Relaxed surfaces of IInZnO6 (P42nm)

Miller indices refer to the conventional cell with roughly a = 4.7 Å, c = 9.3 Å. A slab's termination, or an adsorbate's site, needn't be the most stable one. Unless it was free, the lattice is the bulk crystal's, which may come from another functional.

A (110) slab (8 I, 8 In, 48 O and 8 Zn atoms), relaxed in r2SCAN+rVV10:
72
Lattice="6.6558 0 0 0 9.3077 0 0 0 28.0565" pbc="T T F"
O 0 9.261 7.123
O 3.328 3.242 7.73
O 3.328 6.103 7.736
O 1.371 4.708 8.855
I 3.328 4.655 8.87
O 5.284 4.708 8.855
I 0 9.305 8.88
O 1.314 1.434 8.952
O 5.342 1.434 8.952
In 0 3.122 9.048
O 1.254 7.849 9.042
O 5.402 7.849 9.042
Zn 3.328 1.683 9.132
Zn 0 6.209 9.115
In 3.328 7.69 9.188
O 3.328 3.313 10.245
O 3.328 5.931 10.314
O 3.328 0.083 10.448
O 0 0.082 10.816
O 0 6.048 11.111
O 0 3.268 11.153
O 2.051 1.411 12.346
O 4.605 1.411 12.346
Zn 0 1.557 12.308
In 3.328 3.166 12.337
In 0 7.838 12.295
O 2.108 7.906 12.313
O 4.548 7.906 12.313
I 3.328 0.029 12.356
I 0 4.681 12.407
O 1.872 4.716 12.41
O 4.784 4.716 12.41
Zn 3.328 6.204 12.365
O 0 3.232 13.604
O 0 6.104 13.642
O 0 0.048 13.82
O 3.328 0.048 14.237
O 3.328 6.104 14.414
O 3.328 3.232 14.453
O 1.456 4.716 15.647
I 3.328 4.681 15.649
O 5.2 4.716 15.647
I 0 0.029 15.7
O 1.277 1.411 15.71
O 5.379 1.411 15.71
Zn 3.328 1.557 15.748
In 0 3.166 15.719
Zn 0 6.204 15.691
O 1.22 7.906 15.743
O 5.436 7.906 15.743
In 3.328 7.838 15.762
O 3.328 3.268 16.903
O 3.328 6.048 16.945
O 3.328 0.082 17.241
O 0 0.083 17.608
O 0 5.931 17.742
O 0 3.313 17.812
Zn 0 1.683 18.924
Zn 3.328 6.209 18.941
In 0 7.69 18.868
In 3.328 3.122 19.008
O 2.074 7.849 19.015
O 4.582 7.849 19.015
O 2.014 1.434 19.104
O 4.642 1.434 19.104
I 0 4.655 19.187
O 1.956 4.708 19.202
O 4.699 4.708 19.202
I 3.328 9.305 19.177
O 0 3.242 20.327
O 0 6.103 20.32
O 3.328 9.261 20.934

A (110) slab (12 I, 12 In, 72 O and 12 Zn atoms), relaxed in r2SCAN+rVV10 with the first 36 atoms held:
108
Lattice="6.6558 0 0 0 9.3077 0 0 0 34.7123" pbc="T T F"
O 3.328 0.045 14.231
O 3.328 6.051 14.43
O 3.328 3.261 14.472
I 0 0.019 15.692
O 1.262 1.397 15.692
O 5.394 1.397 15.692
Zn 3.328 1.559 15.692
In 0 3.148 15.692
O 1.462 4.698 15.692
I 3.328 4.673 15.692
O 5.194 4.698 15.692
Zn 0 6.213 15.692
In 3.328 7.801 15.692
O 1.22 7.914 15.692
O 5.435 7.914 15.692
O 3.328 3.261 16.913
O 3.328 6.051 16.954
O 3.328 0.045 17.154
O 0 0.045 17.559
O 0 3.261 17.8
O 0 6.051 17.758
I 3.328 0.019 19.02
O 2.066 1.397 19.02
O 4.59 1.397 19.02
Zn 0 1.559 19.02
In 3.328 3.148 19.02
I 0 4.673 19.02
O 1.866 4.698 19.02
O 4.789 4.698 19.02
Zn 3.328 6.213 19.02
In 0 7.801 19.02
O 2.107 7.914 19.02
O 4.548 7.914 19.02
O 0 3.261 20.241
O 0 6.051 20.282
O 0 0.045 20.482
O 0 9.261 7.122
O 3.328 3.235 7.733
O 3.328 6.093 7.731
O 1.371 4.705 8.855
I 3.328 4.65 8.872
O 5.285 4.705 8.855
I 0 9.302 8.879
O 1.314 1.431 8.952
O 5.342 1.431 8.952
In 0 3.118 9.043
O 1.254 7.846 9.037
O 5.401 7.846 9.037
Zn 3.328 1.682 9.136
Zn 0 6.206 9.115
In 3.328 7.686 9.175
O 3.328 3.312 10.25
O 3.328 5.932 10.311
O 3.328 0.076 10.443
O 0 0.074 10.813
O 0 3.267 11.147
O 0 6.054 11.112
I 3.328 0.026 12.348
O 2.054 1.411 12.344
O 4.602 1.411 12.344
Zn 0 1.551 12.305
In 3.328 3.167 12.349
In 0 7.839 12.308
O 2.11 7.9 12.317
O 4.545 7.9 12.317
I 0 4.68 12.398
O 1.872 4.715 12.403
O 4.784 4.715 12.403
Zn 3.328 6.197 12.363
O 0 3.231 13.591
O 0 6.09 13.646
O 0 0.057 13.801
O 3.328 0.057 20.912
O 3.328 3.231 21.121
O 3.328 6.09 21.067
O 1.456 4.715 22.309
I 3.328 4.68 22.315
O 5.199 4.715 22.309
Zn 0 6.197 22.349
I 0 0.026 22.364
O 1.274 1.411 22.369
O 5.382 1.411 22.369
Zn 3.328 1.551 22.408
In 0 3.167 22.363
In 3.328 7.839 22.404
O 1.217 7.9 22.395
O 5.438 7.9 22.395
O 3.328 3.267 23.565
O 3.328 6.054 23.601
O 3.328 0.074 23.899
O 0 0.076 24.269
O 0 5.932 24.402
O 0 3.312 24.462
In 0 7.686 25.537
Zn 0 1.682 25.576
Zn 3.328 6.206 25.597
In 3.328 3.118 25.67
O 2.074 7.846 25.676
O 4.582 7.846 25.676
O 2.014 1.431 25.761
O 4.642 1.431 25.761
I 0 4.65 25.84
I 3.328 9.302 25.833
O 1.957 4.705 25.857
O 4.699 4.705 25.857
O 0 3.235 26.979
O 0 6.093 26.981
O 3.328 9.261 27.591
